Relaxed crystal structures

CaZrIr4Si4 (P4/mmm), relaxed in r2SCAN:
{"group": "P4/mmm", "cell": {"a": 4.025, "c": 9.89}, "sites": [["Ca", "1a", 0, 0, 0], ["Zr", "1d", 0.5, 0.5, 0.5], ["Ir", "4i", 0, 0.5, 0.2559], ["Si", "2g", 0, 0, 0.3826], ["Si", "2h", 0.5, 0.5, 0.1252]]}

Ca2Ir2Si (C2/c), relaxed in r2SCAN:
{"group": "C2/c", "cell": {"a": 9.665, "b": 5.815, "c": 7.293, "beta": 100.42}, "sites": [["Ca", "8f", 0.3541, 0.1316, 0.3611], ["Ir", "8f", 0.1325, 0.1431, 0.0099], ["Si", "4e", 0, 0.0647, 0.25]]}

Ca2Ir3Si (R-3m), relaxed in r2SCAN:
{"group": "R-3m", "cell": {"a": 5.495, "c": 11.82}, "sites": [["Ca", "6c", 0, 0, 0.3751], ["Ir", "9d", 0.5, 0, 0.5], ["Si", "3a", 0, 0, 0]]}

Ca2Ir3Ga (R-3m), relaxed in r2SCAN:
{"group": "R-3m", "cell": {"a": 5.473, "c": 12.322}, "sites": [["Ca", "6c", 0, 0, 0.3755], ["Ir", "9d", 0.5, 0, 0.5], ["Ga", "3a", 0, 0, 0]]}

Ca2Ir3Be (R-3m), relaxed in r2SCAN:
{"group": "R-3m", "cell": {"a": 5.372, "c": 12.043}, "sites": [["Ca", "6c", 0, 0, 0.3759], ["Ir", "9d", 0.5, 0, 0.5], ["Be", "3a", 0, 0, 0]]}

Ca2Ir3Si (P63/mmc), relaxed in r2SCAN:
{"group": "P6_3/mmc", "cell": {"a": 5.491, "c": 7.863}, "sites": [["Ca", "4f", "1/3", "2/3", 0.5699], ["Ir", "6h", 0.17, 0.34, 0.25], ["Si", "2a", 0, 0, 0]]}

Ca2Ir3Ga (P63/mmc), relaxed in r2SCAN:
{"group": "P6_3/mmc", "cell": {"a": 5.485, "c": 8.195}, "sites": [["Ca", "4f", "1/3", "2/3", 0.57], ["Ir", "6h", 0.1732, 0.3464, 0.25], ["Ga", "2a", 0, 0, 0]]}

Ca2Ir2PtSi (C2/m), relaxed in r2SCAN:
{"group": "C2/m", "cell": {"a": 9.567, "b": 5.519, "c": 5.177, "beta": 130.17}, "sites": [["Ca", "4i", 0.3795, 0, 0.1256], ["Ir", "4f", 0.25, 0.25, 0.5], ["Pt", "2c", 0, 0, 0.5], ["Si", "2a", 0, 0, 0]]}

Ca2Ir3Al (P63/mmc), relaxed in r2SCAN:
{"group": "P6_3/mmc", "cell": {"a": 5.516, "c": 8.067}, "sites": [["Ca", "4f", "1/3", "2/3", 0.5698], ["Ir", "6h", 0.1725, 0.345, 0.25], ["Al", "2a", 0, 0, 0]]}

Ca2Ir3Al (R-3m), relaxed in r2SCAN:
{"group": "R-3m", "cell": {"a": 5.505, "c": 12.185}, "sites": [["Ca", "6c", 0, 0, 0.3754], ["Ir", "9d", 0.5, 0, 0.5], ["Al", "3a", 0, 0, 0]]}

CaYIr3Al (P-6m2), relaxed in r2SCAN:
{"group": "P-6m2", "cell": {"a": 5.531, "c": 8.023}, "sites": [["Ca", "2h", "1/3", "2/3", 0.3207], ["Y", "2i", "2/3", "1/3", 0.1887], ["Ir", "3j", 0.1721, 0.8279, 0], ["Ir", "3k", 0.8311, 0.1689, 0.5], ["Al", "2g", 0, 0, 0.2464]]}

CaLuIr3Al (P-6m2), relaxed in r2SCAN:
{"group": "P-6m2", "cell": {"a": 5.505, "c": 7.955}, "sites": [["Ca", "2h", "1/3", "2/3", 0.3198], ["Lu", "2i", "2/3", "1/3", 0.1874], ["Ir", "3j", 0.1718, 0.8282, 0], ["Ir", "3k", 0.8301, 0.1699, 0.5], ["Al", "2g", 0, 0, 0.2469]]}

Ca4Rh3Ir3Al2 (P-6m2), relaxed in r2SCAN:
{"group": "P-6m2", "cell": {"a": 5.534, "c": 8.019}, "sites": [["Ca", "2h", "1/3", "2/3", 0.3172], ["Ca", "2i", "2/3", "1/3", 0.1812], ["Rh", "3j", 0.1693, 0.8307, 0], ["Ir", "3k", 0.8272, 0.1728, 0.5], ["Al", "2g", 0, 0, 0.2526]]}

CaLaIr3Al (P-6m2), relaxed in r2SCAN:
{"group": "P-6m2", "cell": {"a": 5.605, "c": 8.13}, "sites": [["Ca", "2h", "1/3", "2/3", 0.3211], ["La", "2i", "2/3", "1/3", 0.1895], ["Ir", "3j", 0.1716, 0.8284, 0], ["Ir", "3k", 0.8341, 0.1659, 0.5], ["Al", "2g", 0, 0, 0.2465]]}
